Relaxed structures from a DFT study of the etch step (*O)3Si(OCH3) + HCl(g) → (*O)3SiCl + CH3OH(g) (HCl replacing OCH3) on α-cristobalite SiO2(101) with 4.9 single silanols per nm²

They can include metastable forms, forms that only their symmetry keeps from distorting, and reference structures, such as a clean host or a free molecule. Many lattices were held, and may come from another functional. Learned potentials proposed many of the starting structures, and made any amorphous part.

A slab (1 C, 1 Cl, 19 H, 64 O and 32 Si atoms), relaxed in r2SCAN+rVV10 with the first 40 atoms held:
117
Lattice="12.8567 0 0 -2.0524 12.6918 0 0 0 25" pbc="T T F"
H 7.08 2.814 6
H 3.353 5.987 6
H -0.375 9.16 6
H 8.755 12.333 6
H 1.73 0.184 6.474
H 10.859 3.357 6.474
H 7.132 6.53 6.474
H 3.405 9.703 6.474
O 5.86 1.102 7.332
O 2.133 4.275 7.332
O 11.262 7.448 7.332
O 7.535 10.621 7.332
Si 6.589 2.542 7.355
Si 2.862 5.715 7.355
Si -0.866 8.888 7.355
Si 8.264 12.061 7.355
Si 2.254 0.295 7.843
O 9.267 0.518 7.774
Si 11.383 3.467 7.843
O 5.539 3.691 7.774
Si 7.656 6.64 7.843
O 1.812 6.864 7.774
Si 3.929 9.813 7.843
O 10.941 10.037 7.774
O 0 2.816 7.898
O 9.129 5.989 7.898
O 5.402 9.162 7.898
O 1.675 12.335 7.898
Si 5.232 0.017 8.345
O 2.383 1.84 8.29
Si 1.505 3.19 8.345
O 11.512 5.013 8.29
Si 10.634 6.363 8.345
O 7.785 8.186 8.29
Si 6.907 9.536 8.345
O 4.058 11.358 8.29
O 7.806 2.577 8.414
O 4.078 5.75 8.414
O 0.351 8.923 8.414
O 9.481 12.096 8.414
Si 9.111 1.722 8.845
Si 10.774 11.236 8.848
O 10.409 2.68 8.866
Si 5.379 4.891 8.852
O 6.679 5.85 8.865
Si 1.651 8.064 8.858
O 2.953 9.023 8.865
O -0.772 12.185 8.869
O 1.54 3.845 9.816
O 10.677 7.021 9.815
O 6.905 10.178 9.83
O 5.232 0.616 9.85
O 8.955 1.142 10.346
O 5.21 4.284 10.34
O 10.5 10.655 10.326
O 1.472 7.489 10.357
O 0.181 2.124 11.236
O 9.215 5.351 11.198
Si 4.609 0.408 11.325
Si 0.901 3.574 11.267
Si 10.01 6.76 11.253
O 5.478 8.544 11.301
Si 6.288 9.941 11.299
O 1.803 11.677 11.407
O -0.159 4.743 11.612
O 8.988 7.958 11.6
O 3.61 1.626 11.673
O 5.302 11.165 11.694
Si 11.082 10.812 11.827
Si 9.5 1.39 11.851
Si 5.718 4.515 11.862
Si 1.957 7.674 11.896
O -0.316 10.135 11.876
O 10.954 0.75 12.103
O 7.19 3.895 12.106
O 3.433 7.06 12.116
O 9.613 2.956 12.207
O 5.842 6.089 12.187
O -1.601 12.369 12.224
Si 8.731 4.304 12.342
O 2.059 9.23 12.313
O 5.812 0.467 12.42
Si 12.515 1.074 12.363
O 2.071 3.64 12.379
O 11.168 6.759 12.381
Si 4.976 7.439 12.385
O 7.48 9.964 12.392
Si 1.15 10.566 12.402
Si -0.375 5.886 12.744
O 8.45 0.642 12.83
Si 3.385 2.788 12.788
O 4.679 3.758 12.843
O 0.912 6.859 12.829
Si 8.782 9.077 12.752
O 10.071 10.05 12.839
Si 5.117 12.365 12.753
O -0.115 1.727 13.835
O 8.956 4.98 13.808
O 5.188 8.012 13.889
O 0.958 11.113 13.901
H 9.866 4.941 14.142
H 0.789 1.684 14.183
O 3.003 2.167 14.234
O -0.753 5.189 14.168
H 6.093 7.965 14.226
O 8.42 8.365 14.172
O 4.875 11.797 14.283
H -0.303 4.368 14.397
H 8.823 7.508 14.354
H 1.646 11.493 14.464
H 3.642 1.614 14.712
H 6.16 10.251 14.798
C 5.926 11.263 15.121
H 6.81 11.901 15.061
H 3.828 12.363 15.077
Cl 4.862 0.121 15.91
H 5.541 11.25 16.14

A slab (1 Cl, 15 H, 63 O and 32 Si atoms), relaxed in r2SCAN+rVV10 with the first 40 atoms held:
111
Lattice="12.8567 0 0 -2.0524 12.6918 0 0 0 25" pbc="T T F"
H 7.08 2.814 6
H 3.353 5.987 6
H -0.375 9.16 6
H 8.755 12.333 6
H 1.73 0.184 6.474
H 10.859 3.357 6.474
H 7.132 6.53 6.474
H 3.405 9.703 6.474
O 5.86 1.102 7.332
O 2.133 4.275 7.332
O 11.262 7.448 7.332
O 7.535 10.621 7.332
Si 6.589 2.542 7.355
Si 2.862 5.715 7.355
Si -0.866 8.888 7.355
Si 8.264 12.061 7.355
Si 2.254 0.295 7.843
O 9.267 0.518 7.774
Si 11.383 3.467 7.843
O 5.539 3.691 7.774
Si 7.656 6.64 7.843
O 1.812 6.864 7.774
Si 3.929 9.813 7.843
O 10.941 10.037 7.774
O 0 2.816 7.898
O 9.129 5.989 7.898
O 5.402 9.162 7.898
O 1.675 12.335 7.898
Si 5.232 0.017 8.345
O 2.383 1.84 8.29
Si 1.505 3.19 8.345
O 11.512 5.013 8.29
Si 10.634 6.363 8.345
O 7.785 8.186 8.29
Si 6.907 9.536 8.345
O 4.058 11.358 8.29
O 7.806 2.577 8.414
O 4.078 5.75 8.414
O 0.351 8.923 8.414
O 9.481 12.096 8.414
Si 9.109 1.723 8.849
O 10.41 2.677 8.865
Si 5.378 4.891 8.853
O 6.679 5.849 8.865
Si 1.649 8.065 8.854
O 2.954 9.02 8.867
Si 10.779 11.238 8.853
O -0.772 12.19 8.867
O 5.261 0.642 9.833
O 1.536 3.838 9.82
O 10.67 7.016 9.816
O 6.897 10.16 9.837
O 5.189 4.296 10.344
O 10.558 10.67 10.349
O 8.935 1.157 10.353
O 1.439 7.496 10.352
O 0.117 2.14 11.224
O 9.181 5.359 11.198
Si 9.985 6.766 11.249
Si 4.592 0.388 11.275
Si 0.872 3.574 11.261
O 5.469 8.528 11.33
Si 6.271 9.931 11.306
O 1.77 11.657 11.255
O 3.568 1.591 11.609
O -0.167 4.762 11.598
O 8.974 7.977 11.582
O 5.275 11.162 11.661
Si 9.433 1.403 11.875
Si 5.67 4.509 11.878
Si 1.926 7.671 11.889
Si 11.063 10.856 11.877
O 10.89 0.77 12.136
O 7.149 3.905 12.118
O 3.394 7.041 12.09
O -0.319 10.228 12.052
O 9.556 2.969 12.242
O 5.781 6.075 12.241
O 2.05 9.231 12.301
O -1.659 12.417 12.275
O 5.753 0.421 12.41
Si 12.444 1.119 12.376
O 2.037 3.605 12.383
Si 8.686 4.326 12.351
O 11.14 6.76 12.381
Si 4.925 7.436 12.41
O 7.455 9.964 12.403
Si 1.212 10.608 12.367
Si 3.347 2.728 12.746
Si -0.402 5.889 12.743
O 8.361 0.654 12.829
O 4.63 3.709 12.829
O 0.873 6.88 12.832
Si 8.76 9.075 12.758
O 10.036 10.068 12.845
Si 5.067 12.327 12.758
O -0.178 1.822 13.828
O 8.903 5.036 13.804
O 1.361 11.309 13.833
O 5.036 8.016 13.914
H 0.729 1.783 14.167
O 2.982 2.015 14.165
H 9.803 4.986 14.158
O -0.766 5.166 14.156
H 8.689 7.402 14.244
O 8.439 8.331 14.164
H 3.367 1.148 14.337
H -0.404 4.285 14.312
H 5.913 8.219 14.262
H 2.13 11.048 14.352
Cl 4.83 11.505 14.607
